Relaxed structures from a DFT study of a free-standing (100) film of 6 cation layers cut from polar orthorhombic (Pca21) ZrO2; polar axis c, with 1 × (3 O replaced by 2 N) on each face per 26 Å² cell

They can include metastable forms, forms that only their symmetry keeps from distorting, and reference structures, such as a clean host or a free molecule. Many lattices were held, and may come from another functional. Learned potentials proposed many of the starting structures, and made any amorphous part.

A film (4 N, 18 O and 12 Zr atoms), relaxed in r2SCAN+rVV10:
34
Lattice="5.0622 0 0 0 5.0847 0 0 0 29.2" pbc="T T F"
O 2.29 0.297 6.98
O 4.769 2.982 7.918
Zr 3.53 1.351 8.182
Zr 1.31 4.187 8.264
N 2.388 2.679 9.294
O 5.035 0.376 9.371
N 2.534 0.169 9.556
Zr 3.59 3.875 10.561
Zr 1.389 1.313 10.778
O 0.35 3.173 11.199
O 2.648 5.059 12.045
O 2.661 2.53 12.056
O 0.188 0.567 12.448
Zr 1.239 3.81 13.082
Zr 3.59 1.237 13.484
O 4.584 3.13 13.965
O 2.174 2.527 14.641
O 2.174 5.069 14.558
O 4.584 0.588 15.235
Zr 3.591 3.78 15.716
Zr 1.239 1.269 16.118
O 0.185 3.108 16.756
O 2.663 5.074 17.142
O 2.645 2.519 17.153
O 0.354 0.63 18.002
Zr 1.393 3.858 18.424
Zr 3.594 1.339 18.633
N 2.54 2.716 19.643
O 5.042 2.915 19.831
N 2.401 0.141 19.905
Zr 1.32 1.645 20.938
Zr 3.541 3.896 21.019
O 4.788 0.432 21.297
O 2.306 2.837 22.22

A film (4 N, 18 O and 12 Zr atoms), relaxed in r2SCAN+rVV10:
34
Lattice="5.0622 0 0 0 5.0847 0 0 0 29.2" pbc="T T F"
O 4.993 0.274 6.99
Zr 3.753 1.203 8.283
Zr 0.916 4.229 8.33
O 4.514 2.954 8.69
N 2.405 0.073 9.235
O 2.153 2.595 9.314
N 4.901 0.299 9.691
Zr 3.547 3.807 10.465
Zr 1.333 1.28 10.796
O 0.269 3.075 11.312
O 2.667 0.001 11.89
O 2.666 2.542 12.035
O 0.253 0.545 12.543
Zr 1.25 3.801 13.08
Zr 3.622 1.25 13.452
O 4.623 3.099 13.989
O 2.242 5.074 14.498
O 2.204 2.532 14.633
O 4.618 0.578 15.23
Zr 3.619 3.789 15.708
Zr 1.258 1.281 16.099
O 0.2 3.098 16.763
O 2.676 0.004 17.113
O 2.66 2.537 17.14
O 0.381 0.629 17.996
Zr 1.426 3.869 18.421
Zr 3.627 1.363 18.602
N 2.578 2.731 19.63
O 0.018 2.903 19.825
N 2.464 0.156 19.888
Zr 1.372 1.645 20.932
Zr 3.593 3.902 21.01
O 4.867 0.406 21.319
O 2.37 2.829 22.21

A film (4 N, 18 O and 12 Zr atoms), relaxed in r2SCAN+rVV10:
34
Lattice="5.0622 0 0 0 5.0847 0 0 0 29.2" pbc="T T F"
O 0.007 0.264 7.004
Zr 3.831 1.195 8.297
Zr 0.993 4.22 8.344
O 4.591 2.945 8.703
N 2.481 0.065 9.247
O 2.232 2.588 9.333
N 4.978 0.289 9.705
Zr 3.623 3.799 10.482
Zr 1.41 1.272 10.809
O 0.339 3.061 11.327
O 2.747 5.08 11.901
O 2.729 2.537 12.062
O 0.334 0.528 12.551
Zr 1.321 3.793 13.104
Zr 3.703 1.239 13.458
O 4.705 3.075 13.994
O 2.323 5.06 14.51
O 2.323 2.517 14.691
O 4.705 0.533 15.207
Zr 3.703 3.782 15.742
Zr 1.321 1.251 16.096
O 0.335 3.07 16.65
O 2.73 5.079 17.138
O 2.748 2.538 17.3
O 0.34 0.518 17.874
Zr 1.411 3.814 18.391
Zr 3.624 1.257 18.719
N 4.979 2.831 19.495
O 2.233 0.045 19.867
N 2.483 2.607 19.953
O 4.592 0.403 20.498
Zr 0.995 1.677 20.856
Zr 3.833 3.736 20.904
O 0.012 2.808 22.196

A film (4 N, 18 O and 12 Zr atoms), relaxed in r2SCAN+rVV10:
34
Lattice="5.0622 0 0 0 5.0847 0 0 0 29.2" pbc="T T F"
O 2.135 0.352 7.016
Zr 3.443 1.326 8.252
O 4.499 3.113 8.263
Zr 1.151 4.282 8.336
O 2.216 2.655 9.314
N 4.949 0.459 9.437
N 2.446 0.132 9.572
Zr 3.648 3.859 10.465
Zr 1.306 1.268 10.854
O 0.385 3.191 11.247
O 2.73 2.504 12.002
O 2.77 5.03 12.035
O 0.316 0.576 12.547
Zr 1.339 3.785 13.09
Zr 3.658 1.24 13.482
O 4.656 3.129 13.959
O 2.258 2.515 14.627
O 2.258 5.057 14.573
O 4.656 0.588 15.242
Zr 3.657 3.783 15.718
Zr 1.339 1.244 16.11
O 0.316 3.12 16.653
O 2.769 2.49 17.165
O 2.73 5.049 17.198
O 0.385 0.651 17.953
Zr 1.305 3.813 18.346
Zr 3.649 1.321 18.736
N 2.447 2.679 19.628
N 4.949 3.006 19.763
O 2.215 0.117 19.887
O 4.499 0.576 20.936
Zr 1.151 1.746 20.864
Zr 3.443 3.874 20.948
O 2.132 2.904 22.184

A film (4 N, 18 O and 12 Zr atoms), relaxed in r2SCAN+rVV10:
34
Lattice="5.0622 0 0 0 5.0847 0 0 0 29.3" pbc="T T F"
O 0.017 0.285 6.987
Zr 3.839 1.213 8.28
Zr 1 4.238 8.325
O 4.596 2.965 8.684
N 2.487 0.084 9.225
O 2.24 2.608 9.325
N 4.985 0.305 9.689
Zr 3.629 3.82 10.468
Zr 1.417 1.29 10.791
O 0.336 3.073 11.311
O 2.752 0.019 11.873
O 2.724 2.558 12.061
O 0.334 0.538 12.53
Zr 1.317 3.815 13.091
Zr 3.717 1.263 13.439
O 4.714 3.085 13.982
O 2.333 0.002 14.464
O 2.336 2.541 14.71
O 4.721 0.533 15.195
Zr 3.69 3.815 15.75
Zr 1.339 1.266 16.067
O 0.309 3.073 16.636
O 2.682 0.007 17.065
O 2.716 2.548 17.375
O 0.319 0.553 17.881
Zr 1.35 3.812 18.377
Zr 3.752 1.348 18.753
O 4.752 3.151 19.364
N 2.411 0.002 19.678
O 2.288 2.569 20.093
N 4.642 0.741 20.863
Zr 3.632 4.025 20.941
Zr 1.491 1.018 21.196
O 2.267 4.622 22.313
